Relaxed surfaces of InGaAl2O6 (C2/c)

Miller indices refer to the conventional cell with roughly a = 8.9 Å, b = 10.3 Å, c = 5.8 Å, beta = 115.2°. A slab's termination, or an adsorbate's site, needn't be the most stable one. Unless it was free, the lattice is the bulk crystal's, which may come from another functional.

A (100) slab (8 Al, 4 Ga, 4 In and 24 O atoms), relaxed in r2SCAN with the first 16 atoms held:
40
Lattice="5.7464 0 0 0 10.1361 0 0 0 20.4383" pbc="T T F"
O 0.073 2.554 9.097
O 2.946 7.582 9.097
O 2.284 4.491 9.154
O 5.157 5.645 9.154
O 3.364 0.739 9.268
Al 0.539 4.292 9.29
Al 3.412 5.844 9.29
O 0.491 9.397 9.268
Al 3.331 0.776 11.148
Al 0.458 9.36 11.148
O 0.506 4.329 11.17
O 3.379 5.807 11.17
O 1.586 0.577 11.285
O 3.797 2.514 11.341
O 0.924 7.622 11.341
O 4.459 9.559 11.285
O 0.712 4.639 7.122
O 3.585 5.497 7.122
O 5.298 0.704 7.161
O 2.425 9.432 7.161
O 2.851 2.567 7.28
Al 2.396 4.252 7.338
Al 5.269 5.884 7.338
O 5.724 7.569 7.28
In 1.452 1.003 8.079
In 4.325 9.133 8.079
Ga 4.353 1.92 8.172
Ga 1.48 8.216 8.172
Ga 5.263 3.148 12.266
Ga 2.39 6.988 12.266
In 2.418 4.065 12.359
In 5.291 6.071 12.359
Al 1.474 0.816 13.1
Al 4.348 9.32 13.1
O 1.019 2.501 13.158
O 3.892 7.635 13.158
O 3.158 0.429 13.317
O 4.319 4.364 13.277
O 1.446 5.772 13.277
O 0.285 9.707 13.317

A (100) slab with F added as an adsorbate (8 Al, 1 F, 4 Ga, 4 In and 24 O atoms, net moment 1 μB), relaxed in r2SCAN with the first 20 atoms held:
41
Lattice="5.7464 0 0 0 10.1361 0 0 0 20.4383" pbc="T T F"
O 5.298 0.704 5.911
O 0.712 4.639 5.872
O 3.585 5.497 5.872
O 2.425 9.432 5.911
O 2.851 2.567 6.03
O 5.724 7.569 6.03
Al 2.396 4.252 6.088
Al 5.269 5.884 6.088
In 1.452 1.003 6.829
In 4.325 9.133 6.829
Ga 4.353 1.92 6.922
Ga 1.48 8.216 6.922
O 0.073 2.554 7.847
O 2.946 7.582 7.847
O 2.284 4.491 7.904
O 5.157 5.645 7.904
O 3.364 0.739 8.018
Al 0.539 4.292 8.04
Al 3.412 5.844 8.04
O 0.491 9.397 8.018
O 1.509 0.577 9.785
Al 3.292 0.779 9.862
O 0.545 4.261 9.884
O 3.42 5.852 9.895
Al 0.403 9.313 9.882
O 4.393 9.518 9.968
O 3.787 2.433 10.192
O 0.9 7.658 10.241
Ga 5.31 3.084 10.992
Ga 2.41 6.958 11.044
In 2.446 3.998 11.117
In 5.308 6.038 11.137
O 2.996 0.33 11.824
O 1.076 2.394 11.784
Al 4.293 9.302 11.77
O 3.908 7.609 11.927
O 0.228 9.782 11.877
O 4.364 4.324 11.989
O 1.479 5.697 12.005
Al 1.422 0.795 12.506
F 1.452 0.819 14.154

A (100) slab with F added as an adsorbate (8 Al, 1 F, 4 Ga, 4 In and 24 O atoms, net moment 1 μB), relaxed in r2SCAN with the first 20 atoms held:
41
Lattice="5.7464 0 0 0 10.1361 0 0 0 20.4383" pbc="T T F"
O 5.298 0.704 5.911
O 0.712 4.639 5.872
O 3.585 5.497 5.872
O 2.425 9.432 5.911
O 2.851 2.567 6.03
O 5.724 7.569 6.03
Al 2.396 4.252 6.088
Al 5.269 5.884 6.088
In 1.452 1.003 6.829
In 4.325 9.133 6.829
Ga 4.353 1.92 6.922
Ga 1.48 8.216 6.922
O 0.073 2.554 7.847
O 2.946 7.582 7.847
O 2.284 4.491 7.904
O 5.157 5.645 7.904
O 3.364 0.739 8.018
Al 0.539 4.292 8.04
Al 3.412 5.844 8.04
O 0.491 9.397 8.018
Al 3.399 0.814 9.829
Al 0.532 9.223 9.763
O 0.526 4.234 9.89
O 3.378 5.931 9.919
O 0.853 7.554 10.102
O 3.757 2.474 10.198
O 1.776 0.227 10.261
O 4.709 9.834 10.318
Ga 5.294 3.083 11.065
In 2.422 4.062 11.13
In 5.285 6.066 11.095
Ga 2.373 7.102 11.187
O 1.064 2.355 11.815
O 4.023 7.709 11.901
O 4.349 4.359 11.999
O 1.457 5.739 12.023
Al 1.585 0.639 12.074
Al 4.34 9.434 12.088
F 1.618 8.719 12.277
O 3.269 0.586 12.441
O 0.079 10.117 12.862

A (100) slab with F added as an adsorbate (8 Al, 1 F, 4 Ga, 4 In and 24 O atoms, net moment 1 μB), relaxed in r2SCAN with the first 20 atoms held:
41
Lattice="5.7464 0 0 0 10.1361 0 0 0 20.4383" pbc="T T F"
O 5.298 0.704 5.911
O 0.712 4.639 5.872
O 3.585 5.497 5.872
O 2.425 9.432 5.911
O 2.851 2.567 6.03
O 5.724 7.569 6.03
Al 2.396 4.252 6.088
Al 5.269 5.884 6.088
In 1.452 1.003 6.829
In 4.325 9.133 6.829
Ga 4.353 1.92 6.922
Ga 1.48 8.216 6.922
O 0.073 2.554 7.847
O 2.946 7.582 7.847
O 2.284 4.491 7.904
O 5.157 5.645 7.904
O 3.364 0.739 8.018
Al 0.539 4.292 8.04
Al 3.412 5.844 8.04
O 0.491 9.397 8.018
Al 3.385 0.832 9.834
Al 0.493 9.278 9.796
O 0.524 4.274 9.898
O 3.4 5.866 9.895
O 3.792 2.556 10.056
O 4.592 9.732 10.175
O 1.76 0.25 10.257
O 0.911 7.659 10.266
Ga 5.289 3.116 11.074
Ga 2.461 7.028 11.078
In 2.415 4.071 11.152
In 5.318 6.095 11.151
O 3.477 1.236 11.818
O 1.076 2.46 11.838
O 4.009 7.717 11.818
Al 1.601 0.747 12.037
O 4.34 4.376 12.011
O 1.497 5.772 12.037
Al 4.371 9.5 12.023
O 0.211 9.94 12.484
F 2.785 9.649 12.934

A (100) slab (8 Al, 4 Ga, 4 In and 24 O atoms), relaxed in r2SCAN with the first 20 atoms held:
40
Lattice="5.7464 0 0 0 10.1361 0 0 0 20.4383" pbc="T T F"
O 5.298 0.704 5.911
O 0.712 4.639 5.872
O 3.585 5.497 5.872
O 2.425 9.432 5.911
O 2.851 2.567 6.03
O 5.724 7.569 6.03
Al 2.396 4.252 6.088
Al 5.269 5.884 6.088
In 1.452 1.003 6.829
In 4.325 9.133 6.829
Ga 4.353 1.92 6.922
Ga 1.48 8.216 6.922
O 0.073 2.554 7.847
O 2.946 7.582 7.847
O 2.284 4.491 7.904
O 5.157 5.645 7.904
O 3.364 0.739 8.018
Al 0.539 4.292 8.04
Al 3.412 5.844 8.04
O 0.491 9.397 8.018
Al 3.359 0.819 9.813
Al 0.486 9.314 9.813
O 0.531 4.248 9.895
O 3.404 5.886 9.895
O 1.71 0.362 10.217
O 4.582 9.769 10.216
O 3.758 2.458 10.26
O 0.885 7.676 10.261
Ga 5.295 3.12 11.075
Ga 2.421 7.014 11.076
In 2.418 4.034 11.161
In 5.291 6.099 11.161
O 1.059 2.443 11.889
O 3.934 7.689 11.89
O 4.344 4.388 12.017
O 1.471 5.745 12.016
Al 1.521 0.72 12.051
Al 4.395 9.412 12.051
O 0.279 9.751 12.45
O 3.151 0.381 12.45

A (100) slab (8 Al, 4 Ga, 4 In and 24 O atoms), relaxed in HSE06+D4 with the first 20 atoms held:
40
Lattice="5.7464 0 0 0 10.1361 0 0 0 20.4383" pbc="T T F"
O 5.298 0.704 5.911
O 0.712 4.639 5.872
O 3.585 5.497 5.872
O 2.425 9.432 5.911
O 2.851 2.567 6.03
O 5.724 7.569 6.03
Al 2.396 4.252 6.088
Al 5.269 5.884 6.088
In 1.452 1.003 6.829
In 4.325 9.133 6.829
Ga 4.353 1.92 6.922
Ga 1.48 8.216 6.922
O 0.073 2.554 7.847
O 2.946 7.582 7.847
O 2.284 4.491 7.904
O 5.157 5.645 7.904
O 3.364 0.739 8.018
Al 0.539 4.292 8.04
Al 3.412 5.844 8.04
O 0.491 9.397 8.018
Al 3.35 0.82 9.804
Al 0.477 9.316 9.804
O 0.532 4.25 9.879
O 3.405 5.887 9.879
O 1.697 0.371 10.182
O 3.748 2.458 10.242
O 0.874 7.678 10.242
O 4.57 9.765 10.182
Ga 5.286 3.124 11.035
Ga 2.413 7.012 11.035
In 2.411 4.032 11.135
In 5.285 6.104 11.135
O 1.051 2.446 11.847
O 3.924 7.691 11.847
Al 1.511 0.727 12.002
O 4.335 4.394 11.97
O 1.462 5.743 11.97
Al 4.384 9.409 12.002
O 3.143 0.384 12.386
O 0.27 9.752 12.386

A (100) slab with F added as an adsorbate (8 Al, 1 F, 4 Ga, 4 In and 24 O atoms, net moment 1 μB), relaxed in HSE06+D4 with the first 20 atoms held:
41
Lattice="5.7464 0 0 0 10.1361 0 0 0 20.4383" pbc="T T F"
O 5.298 0.704 5.911
O 0.712 4.639 5.872
O 3.585 5.497 5.872
O 2.425 9.432 5.911
O 2.851 2.567 6.03
O 5.724 7.569 6.03
Al 2.396 4.252 6.088
Al 5.269 5.884 6.088
In 1.452 1.003 6.829
In 4.325 9.133 6.829
Ga 4.353 1.92 6.922
Ga 1.48 8.216 6.922
O 0.073 2.554 7.847
O 2.946 7.582 7.847
O 2.284 4.491 7.904
O 5.157 5.645 7.904
O 3.364 0.739 8.018
Al 0.539 4.292 8.04
Al 3.412 5.844 8.04
O 0.491 9.397 8.018
O 1.498 0.561 9.75
Al 3.292 0.77 9.846
O 0.54 4.257 9.87
O 3.42 5.848 9.879
Al 0.383 9.292 9.867
O 4.378 9.499 9.934
O 3.776 2.42 10.178
O 0.885 7.645 10.222
Ga 5.3 3.077 10.96
Ga 2.398 6.947 11.011
In 2.433 3.984 11.099
In 5.296 6.029 11.111
O 1.067 2.385 11.743
Al 4.276 9.291 11.729
O 2.972 0.311 11.77
O 0.208 9.785 11.824
O 4.348 4.319 11.944
O 3.896 7.602 11.891
O 1.465 5.685 11.962
Al 1.405 0.788 12.458
F 1.439 0.793 14.104

A (100) slab with OH added as an adsorbate (8 Al, 4 Ga, 1 H, 4 In and 25 O atoms, net moment 1 μB), relaxed in r2SCAN with the first 20 atoms held:
42
Lattice="5.7464 0 0 0 10.1361 0 0 0 20.4383" pbc="T T F"
O 5.298 0.704 5.911
O 0.712 4.639 5.872
O 3.585 5.497 5.872
O 2.425 9.432 5.911
O 2.851 2.567 6.03
O 5.724 7.569 6.03
Al 2.396 4.252 6.088
Al 5.269 5.884 6.088
In 1.452 1.003 6.829
In 4.325 9.133 6.829
Ga 4.353 1.92 6.922
Ga 1.48 8.216 6.922
O 0.073 2.554 7.847
O 2.946 7.582 7.847
O 2.284 4.491 7.904
O 5.157 5.645 7.904
O 3.364 0.739 8.018
Al 0.539 4.292 8.04
Al 3.412 5.844 8.04
O 0.491 9.397 8.018
Al 3.407 0.81 9.824
Al 0.538 9.263 9.779
O 0.52 4.245 9.878
O 3.367 5.909 9.922
O 3.772 2.466 10.218
O 0.899 7.631 10.228
O 1.784 0.256 10.268
O 4.689 9.822 10.264
Ga 5.304 3.106 11.075
In 2.448 4.074 11.09
In 5.292 6.064 11.055
Ga 2.381 7.092 11.297
O 1.088 2.421 11.834
O 4.071 7.693 11.877
O 4.358 4.374 12.005
O 1.444 5.676 12.033
Al 1.603 0.737 12.062
Al 4.435 9.423 12.063
O 3.258 0.478 12.428
O 0.291 9.862 12.624
O 1.742 8.247 12.9
H 1.063 7.776 13.405

A (100) slab with OH added as an adsorbate (8 Al, 4 Ga, 1 H, 4 In and 25 O atoms, net moment 1 μB), relaxed in r2SCAN with the first 20 atoms held:
42
Lattice="5.7464 0 0 0 10.1361 0 0 0 20.4383" pbc="T T F"
O 5.298 0.704 5.911
O 0.712 4.639 5.872
O 3.585 5.497 5.872
O 2.425 9.432 5.911
O 2.851 2.567 6.03
O 5.724 7.569 6.03
Al 2.396 4.252 6.088
Al 5.269 5.884 6.088
In 1.452 1.003 6.829
In 4.325 9.133 6.829
Ga 4.353 1.92 6.922
Ga 1.48 8.216 6.922
O 0.073 2.554 7.847
O 2.946 7.582 7.847
O 2.284 4.491 7.904
O 5.157 5.645 7.904
O 3.364 0.739 8.018
Al 0.539 4.292 8.04
Al 3.412 5.844 8.04
O 0.491 9.397 8.018
Al 3.422 0.89 9.828
O 0.604 4.189 9.849
O 3.25 5.848 9.85
Al 0.494 9.422 9.805
O 1.779 0.397 10.321
O 3.773 2.52 10.355
O 0.728 7.807 10.362
O 4.692 9.97 10.399
Ga 2.293 7.035 10.899
Ga 5.321 3.303 11.094
In 2.433 4.159 11.063
O 3.68 7.868 11.681
In 5.24 6.425 11.751
O 1.092 2.604 11.941
O 1.47 5.815 12.041
Al 1.624 0.939 12.102
O 4.348 4.545 12.053
Al 4.39 9.424 12.271
O 0.135 0.234 12.749
O 3.1 0.356 12.701
O 5.457 8.169 13.224
H 0.403 8.354 13.866

A (100) slab with OH added as an adsorbate (8 Al, 4 Ga, 1 H, 4 In and 25 O atoms, net moment 1 μB), relaxed in r2SCAN with the first 20 atoms held:
42
Lattice="5.7464 0 0 0 10.1361 0 0 0 20.4383" pbc="T T F"
O 5.298 0.704 5.911
O 0.712 4.639 5.872
O 3.585 5.497 5.872
O 2.425 9.432 5.911
O 2.851 2.567 6.03
O 5.724 7.569 6.03
Al 2.396 4.252 6.088
Al 5.269 5.884 6.088
In 1.452 1.003 6.829
In 4.325 9.133 6.829
Ga 4.353 1.92 6.922
Ga 1.48 8.216 6.922
O 0.073 2.554 7.847
O 2.946 7.582 7.847
O 2.284 4.491 7.904
O 5.157 5.645 7.904
O 3.364 0.739 8.018
Al 0.539 4.292 8.04
Al 3.412 5.844 8.04
O 0.491 9.397 8.018
O 1.495 0.593 9.774
Al 3.281 0.771 9.863
O 0.541 4.261 9.884
O 3.418 5.848 9.896
Al 0.401 9.32 9.885
O 4.388 9.509 9.961
O 3.782 2.426 10.193
O 0.901 7.661 10.246
Ga 5.308 3.077 10.985
Ga 2.409 6.957 11.047
In 2.445 3.992 11.111
In 5.308 6.034 11.13
O 2.982 0.313 11.81
O 1.071 2.39 11.784
Al 4.29 9.297 11.762
O 3.91 7.602 11.932
O 0.219 9.791 11.876
O 4.365 4.318 11.989
O 1.478 5.692 12.007
Al 1.425 0.791 12.527
O 1.585 0.796 14.22
H 1.065 1.296 14.843

A (100) slab with OH added as an adsorbate (8 Al, 4 Ga, 1 H, 4 In and 25 O atoms, net moment 1 μB), relaxed in r2SCAN with the first 20 atoms held:
42
Lattice="5.7464 0 0 0 10.1361 0 0 0 20.4383" pbc="T T F"
O 5.298 0.704 5.911
O 0.712 4.639 5.872
O 3.585 5.497 5.872
O 2.425 9.432 5.911
O 2.851 2.567 6.03
O 5.724 7.569 6.03
Al 2.396 4.252 6.088
Al 5.269 5.884 6.088
In 1.452 1.003 6.829
In 4.325 9.133 6.829
Ga 4.353 1.92 6.922
Ga 1.48 8.216 6.922
O 0.073 2.554 7.847
O 2.946 7.582 7.847
O 2.284 4.491 7.904
O 5.157 5.645 7.904
O 3.364 0.739 8.018
Al 0.539 4.292 8.04
Al 3.412 5.844 8.04
O 0.491 9.397 8.018
Al 3.403 0.842 9.796
Al 0.519 9.321 9.807
O 0.498 4.245 9.918
O 3.4 5.889 9.877
O 4.627 9.805 10.248
O 1.79 0.3 10.262
O 3.813 2.455 10.281
O 0.908 7.689 10.269
In 2.436 4.057 11.059
In 5.338 6.067 11.087
Ga 2.445 7.011 11.091
Ga 5.295 3.053 11.31
O 1.241 2.447 11.828
O 3.974 7.68 11.859
O 4.314 4.469 12.011
O 1.49 5.745 12.006
Al 1.559 0.717 12.071
Al 4.422 9.38 12.059
O 0.268 9.821 12.51
O 3.158 0.306 12.578
H 3.991 1.591 13.025
O 4.738 2.27 13.097

A (100) slab with OH added as an adsorbate (8 Al, 4 Ga, 1 H, 4 In and 25 O atoms, net moment 1 μB), relaxed in HSE06+D4 with the first 20 atoms held:
42
Lattice="5.7464 0 0 0 10.1361 0 0 0 20.4383" pbc="T T F"
O 5.298 0.704 5.911
O 0.712 4.639 5.872
O 3.585 5.497 5.872
O 2.425 9.432 5.911
O 2.851 2.567 6.03
O 5.724 7.569 6.03
Al 2.396 4.252 6.088
Al 5.269 5.884 6.088
In 1.452 1.003 6.829
In 4.325 9.133 6.829
Ga 4.353 1.92 6.922
Ga 1.48 8.216 6.922
O 0.073 2.554 7.847
O 2.946 7.582 7.847
O 2.284 4.491 7.904
O 5.157 5.645 7.904
O 3.364 0.739 8.018
Al 0.539 4.292 8.04
Al 3.412 5.844 8.04
O 0.491 9.397 8.018
Al 3.4 0.84 9.786
Al 0.514 9.316 9.798
O 0.503 4.239 9.903
O 3.396 5.888 9.86
O 1.786 0.298 10.232
O 0.892 7.683 10.246
O 4.62 9.798 10.216
O 3.805 2.449 10.275
In 2.433 4.056 11.046
In 5.323 6.066 11.064
Ga 2.431 7.007 11.051
Ga 5.293 3.071 11.262
O 1.218 2.442 11.797
O 3.957 7.681 11.82
Al 1.552 0.717 12.023
O 4.311 4.469 11.967
O 1.479 5.742 11.966
Al 4.419 9.371 12.012
O 3.162 0.317 12.521
O 0.268 9.81 12.451
H 3.985 1.534 12.997
O 4.712 2.239 13.107

A (100) slab with OH added as an adsorbate (8 Al, 4 Ga, 1 H, 4 In and 25 O atoms, net moment 1 μB), relaxed in HSE06+D4 with the first 20 atoms held:
42
Lattice="5.7464 0 0 0 10.1361 0 0 0 20.4383" pbc="T T F"
O 5.298 0.704 5.911
O 0.712 4.639 5.872
O 3.585 5.497 5.872
O 2.425 9.432 5.911
O 2.851 2.567 6.03
O 5.724 7.569 6.03
Al 2.396 4.252 6.088
Al 5.269 5.884 6.088
In 1.452 1.003 6.829
In 4.325 9.133 6.829
Ga 4.353 1.92 6.922
Ga 1.48 8.216 6.922
O 0.073 2.554 7.847
O 2.946 7.582 7.847
O 2.284 4.491 7.904
O 5.157 5.645 7.904
O 3.364 0.739 8.018
Al 0.539 4.292 8.04
Al 3.412 5.844 8.04
O 0.491 9.397 8.018
Al 3.42 0.892 9.821
O 0.607 4.188 9.834
O 3.241 5.843 9.834
Al 0.492 9.422 9.792
O 1.773 0.4 10.298
O 3.768 2.52 10.34
O 0.726 7.808 10.33
O 4.693 9.974 10.382
Ga 2.285 7.035 10.866
In 2.428 4.163 11.036
Ga 5.315 3.309 11.064
O 3.679 7.861 11.637
In 5.235 6.432 11.716
O 1.089 2.608 11.904
O 4.343 4.558 12.007
O 1.454 5.817 11.997
Al 1.627 0.953 12.066
Al 4.373 9.418 12.227
O 0.124 0.258 12.731
O 3.093 0.354 12.655
O 5.469 8.196 13.156
H 0.405 8.389 13.802
